Relaxed structures: Ti10Sn7

In Ti10Sn7, one Ti atom in 20 (14-fold site) was replaced by Sc, Zr or Hf. All runs used one cell of 34 atoms, in which the atoms and the lattice relaxed.

Sc substituting for Ti (14-fold site) in Ti10Sn7 (P-31m), 1 in 20, relaxed in r2SCAN:
{"group": "P312", "cell": {"a": 8.222, "c": 11.212}, "sites": [["Sc", "1c", "1/3", "2/3", 0], ["Sn", "2g", 0, 0, 0.2503], ["Sn", "6l", 0.3861, 0.0021, 0.1303], ["Sn", "6l", 0.3866, 0.0009, 0.6269], ["Ti", "1d", "1/3", "2/3", 0.5], ["Ti", "1e", "2/3", "1/3", 0], ["Ti", "1f", "2/3", "1/3", 0.5], ["Ti", "2h", "1/3", "2/3", 0.2569], ["Ti", "2i", "2/3", "1/3", 0.2514], ["Ti", "6l", 0.2704, 0.0002, 0.3847], ["Ti", "6l", 0.272, 0.0012, 0.8825]]}

Sc substituting for Ti (14-fold site) in Ti10Sn7 (P-31m), 1 in 20, relaxed in PBEsol:
{"group": "P312", "cell": {"a": 8.151, "c": 11.111}, "sites": [["Sc", "1c", "1/3", "2/3", 0], ["Sn", "2g", 0, 0, 0.2508], ["Sn", "6l", 0.3861, 0.0009, 0.628], ["Sn", "6l", 0.3864, 0.0021, 0.1311], ["Ti", "1d", "1/3", "2/3", 0.5], ["Ti", "1e", "2/3", "1/3", 0], ["Ti", "1f", "2/3", "1/3", 0.5], ["Ti", "2h", "1/3", "2/3", 0.2565], ["Ti", "2i", "2/3", "1/3", 0.2513], ["Ti", "6l", 0.2703, 0.0002, 0.3862], ["Ti", "6l", 0.2703, 0.0012, 0.8848]]}

Sc substituting for Ti (14-fold site) in Ti10Sn7 (P-31m), 1 in 20, relaxed in r2SCAN+SOC:
{"group": "P312", "cell": {"a": 8.224, "c": 11.196}, "sites": [["Sc", "1c", "1/3", "2/3", 0], ["Sn", "2g", 0, 0, 0.25], ["Sn", "6l", 0.3858, 0.002, 0.1302], ["Sn", "6l", 0.3865, 0.0009, 0.6268], ["Ti", "1d", "1/3", "2/3", 0.5], ["Ti", "1e", "2/3", "1/3", 0], ["Ti", "1f", "2/3", "1/3", 0.5], ["Ti", "2h", "1/3", "2/3", 0.2571], ["Ti", "2i", "2/3", "1/3", 0.2513], ["Ti", "6l", 0.2705, 0.0003, 0.3844], ["Ti", "6l", 0.2727, 0.0013, 0.8819]]}

Zr substituting for Ti (14-fold site) in Ti10Sn7 (P-31m), 1 in 20, relaxed in r2SCAN:
{"group": "P312", "cell": {"a": 8.221, "c": 11.21}, "sites": [["Sn", "2g", 0, 0, 0.247], ["Sn", "6l", 0.3858, 0.0048, 0.1318], ["Sn", "6l", 0.3879, 0.0003, 0.6274], ["Ti", "1d", "1/3", "2/3", 0.5], ["Ti", "1e", "2/3", "1/3", 0], ["Ti", "1f", "2/3", "1/3", 0.5], ["Ti", "2h", "1/3", "2/3", 0.2535], ["Ti", "2i", "2/3", "1/3", 0.2516], ["Ti", "6l", 0.0013, 0.2748, 0.8842], ["Ti", "6l", 0.2671, 0.0001, 0.386], ["Zr", "1c", "1/3", "2/3", 0]]}

Zr substituting for Ti (14-fold site) in Ti10Sn7 (P-31m), 1 in 20, relaxed in PBEsol:
{"group": "P312", "cell": {"a": 8.15, "c": 11.111}, "sites": [["Sn", "2g", 0, 0, 0.2474], ["Sn", "6l", 0.3858, 0.0049, 0.1327], ["Sn", "6l", 0.3873, 0.0001, 0.6282], ["Ti", "1d", "1/3", "2/3", 0.5], ["Ti", "1e", "2/3", "1/3", 0], ["Ti", "1f", "2/3", "1/3", 0.5], ["Ti", "2h", "1/3", "2/3", 0.253], ["Ti", "2i", "2/3", "1/3", 0.2518], ["Ti", "6l", 0.0016, 0.2739, 0.8863], ["Ti", "6l", 0.2672, 0.0002, 0.3873], ["Zr", "1c", "1/3", "2/3", 0]]}

Zr substituting for Ti (14-fold site) in Ti10Sn7 (P-31m), 1 in 20, relaxed in r2SCAN+SOC:
{"group": "P312", "cell": {"a": 8.224, "c": 11.191}, "sites": [["Sn", "2g", 0, 0, 0.2459], ["Sn", "6l", 0.385, 0.0048, 0.1317], ["Sn", "6l", 0.3883, 0.0004, 0.6271], ["Ti", "1d", "1/3", "2/3", 0.5], ["Ti", "1e", "2/3", "1/3", 0], ["Ti", "1f", "2/3", "1/3", 0.5], ["Ti", "2h", "1/3", "2/3", 0.2534], ["Ti", "2i", "2/3", "1/3", 0.2514], ["Ti", "6l", 0.0013, 0.2764, 0.8831], ["Ti", "6l", 0.2665, 0, 0.3857], ["Zr", "1c", "1/3", "2/3", 0]]}

Hf substituting for Ti (14-fold site) in Ti10Sn7 (P-31m), 1 in 20, relaxed in r2SCAN:
{"group": "P312", "cell": {"a": 8.214, "c": 11.203}, "sites": [["Hf", "1c", "1/3", "2/3", 0], ["Sn", "2g", 0, 0, 0.2478], ["Sn", "6l", 0.3863, 0.0041, 0.1313], ["Sn", "6l", 0.3875, 0.0004, 0.6274], ["Ti", "1d", "1/3", "2/3", 0.5], ["Ti", "1e", "2/3", "1/3", 0], ["Ti", "1f", "2/3", "1/3", 0.5], ["Ti", "2h", "1/3", "2/3", 0.2537], ["Ti", "2i", "2/3", "1/3", 0.2514], ["Ti", "6l", 0.0015, 0.2737, 0.8848], ["Ti", "6l", 0.268, 0, 0.3855]]}

Hf substituting for Ti (14-fold site) in Ti10Sn7 (P-31m), 1 in 20, relaxed in PBEsol:
{"group": "P312", "cell": {"a": 8.144, "c": 11.106}, "sites": [["Hf", "1c", "1/3", "2/3", 0], ["Sn", "2g", 0, 0, 0.2478], ["Sn", "6l", 0.3862, 0.0044, 0.1323], ["Sn", "6l", 0.3871, 0.0002, 0.6282], ["Ti", "1d", "1/3", "2/3", 0.5], ["Ti", "1e", "2/3", "1/3", 0], ["Ti", "1f", "2/3", "1/3", 0.5], ["Ti", "2h", "1/3", "2/3", 0.2533], ["Ti", "2i", "2/3", "1/3", 0.2517], ["Ti", "6l", 0.0018, 0.2732, 0.8866], ["Ti", "6l", 0.2678, 0.0001, 0.3869]]}

Hf substituting for Ti (14-fold site) in Ti10Sn7 (P-31m), 1 in 20, relaxed in r2SCAN+SOC:
{"group": "P312", "cell": {"a": 8.217, "c": 11.184}, "sites": [["Hf", "1c", "1/3", "2/3", 0], ["Sn", "2g", 0, 0, 0.2473], ["Sn", "6l", 0.3859, 0.004, 0.1311], ["Sn", "6l", 0.3875, 0.0005, 0.6272], ["Ti", "1d", "1/3", "2/3", 0.5], ["Ti", "1e", "2/3", "1/3", 0], ["Ti", "1f", "2/3", "1/3", 0.5], ["Ti", "2h", "1/3", "2/3", 0.2537], ["Ti", "2i", "2/3", "1/3", 0.2513], ["Ti", "6l", 0, 0.2681, 0.385], ["Ti", "6l", 0.0015, 0.2746, 0.8839]]}
